Relaxed surfaces of GdIBr (P63mc)

Miller indices refer to the conventional cell with roughly a = 4.0 Å, c = 14.4 Å. A slab's termination, or an adsorbate's site, needn't be the most stable one. Unless it was free, the lattice is the bulk crystal's, which may come from another functional.

A (0001) slab (2 Br, 2 Gd and 2 I atoms), relaxed in r2SCAN+rVV10 with the first 2 atoms held:
6
Lattice="3.9756 0 0 -1.9878 3.4429 0 0 0 26.5732" pbc="T T F"
I 1.988 1.148 11.622
Br 0 2.295 14.951
Br 1.988 1.148 7.688
Gd 0 2.295 9.527
Gd 1.988 1.148 16.788
I 0 2.295 18.884

A (10-10) slab (8 Br, 8 Gd and 8 I atoms), relaxed in r2SCAN+rVV10:
24
Lattice="3.9756 0 0 0 14.5214 0 0 0 26.8565" pbc="T T F"
I 1.988 12.844 7.541
Gd 1.988 3.378 7.827
Br 1.988 9.055 8.027
I 0 5.633 8.507
Gd 0 10.93 8.927
Br 0 1.619 8.983
Gd 0 3.706 11.06
I 0 13.09 11.191
Br 0 9.196 11.31
I 1.988 5.844 12.107
Br 1.988 1.905 12.234
Gd 1.988 11.045 12.374
Gd 1.988 3.784 14.484
Br 1.988 9.166 14.624
I 1.988 13.105 14.751
Br 0 1.934 15.547
I 0 5.828 15.667
Gd 0 10.967 15.797
Gd 0 3.668 17.931
Br 0 8.879 17.874
I 0 12.893 18.351
Br 1.988 1.793 18.83
Gd 1.988 10.638 19.03
I 1.988 5.582 19.317

A (11-28) slab (18 Br, 18 Gd and 18 I atoms), relaxed in r2SCAN+rVV10 with the first 18 atoms held:
54
Lattice="6.8859 0 0 0 21.5349 0 0 0 29.0071" pbc="T T F"
Br 2.295 0.237 13.052
Gd 1.148 2.946 13.07
Br 4.591 11.004 13.052
Gd 5.738 13.714 13.07
I 2.295 5.824 13.275
I 4.591 16.592 13.275
Gd 4.591 1.478 14.411
Br 1.148 9.537 14.392
Gd 2.295 12.246 14.411
Br 5.738 20.304 14.392
I 5.738 4.357 14.615
I 1.148 15.124 14.615
Br 4.591 8.069 15.732
Br 2.295 18.836 15.732
Gd 1.148 0.01 15.751
Gd 5.738 10.778 15.751
I 2.295 2.889 15.955
I 4.591 13.656 15.955
Br 2.213 5.725 7.588
Br 4.672 16.488 7.588
Br 5.816 4.539 8.988
Br 1.069 15.304 8.988
Gd 4.215 6.908 9.081
Gd 2.671 17.674 9.079
I 2.168 8.818 10.111
I 4.718 19.584 10.108
Br 2.328 3.042 10.423
Gd 1.279 5.754 10.371
Br 4.558 13.808 10.423
Gd 5.607 16.52 10.371
Br 5.747 1.682 11.717
Gd 4.582 4.397 11.717
I 5.76 7.344 11.701
Br 1.139 12.449 11.717
Gd 2.304 15.164 11.717
I 1.125 18.112 11.7
Br 1.106 6.66 16.892
Br 5.78 17.427 16.892
Gd 2.285 9.334 17.075
Gd 4.601 20.102 17.075
I 5.742 1.428 17.312
I 1.144 12.196 17.312
Br 4.523 5.097 18.208
Br 2.363 15.865 18.208
Gd 5.767 7.709 18.466
Gd 1.119 18.477 18.466
I 4.614 10.629 18.676
I 2.272 21.397 18.676
Gd 2.441 6.51 19.436
Gd 4.444 17.277 19.437
I 1.126 9.202 20.019
I 5.76 19.969 20.019
I 4.591 7.336 21.383
I 2.295 18.103 21.383

A (10-15) slab (10 Br, 10 Gd and 10 I atoms), relaxed in r2SCAN+rVV10 with the first 12 atoms held:
30
Lattice="3.9756 0 0 1.9878 22.5215 0 0 0 27.6356" pbc="T T F"
Br 1.988 16.663 12.13
Gd 1.988 7.905 12.427
Br 1.988 4.964 12.5
Gd 3.976 18.727 12.797
I 3.976 21.83 12.916
I 3.976 10.131 13.286
Br 3.976 14.031 14.35
Gd 3.976 5.273 14.647
Br 3.976 2.332 14.72
Gd 1.988 16.095 15.017
I 1.988 19.199 15.136
I 1.988 7.499 15.506
Br 1.988 21.622 7.634
Br 1.988 9.994 8.183
Gd 1.988 1.123 8.328
Br 3.976 19.255 9.92
Gd 3.976 10.52 10.165
Br 3.976 7.54 10.339
I 3.976 1.993 10.515
Gd 1.988 21.306 10.585
I 1.988 12.777 10.782
Br 1.988 11.46 16.415
Br 3.976 22.221 16.674
Gd 1.988 2.635 16.858
Gd 3.976 13.354 17.219
I 3.976 16.496 17.373
I 3.976 4.82 17.779
Gd 1.988 22.478 18.77
I 1.988 13.597 19.543
I 1.988 1.963 20.01
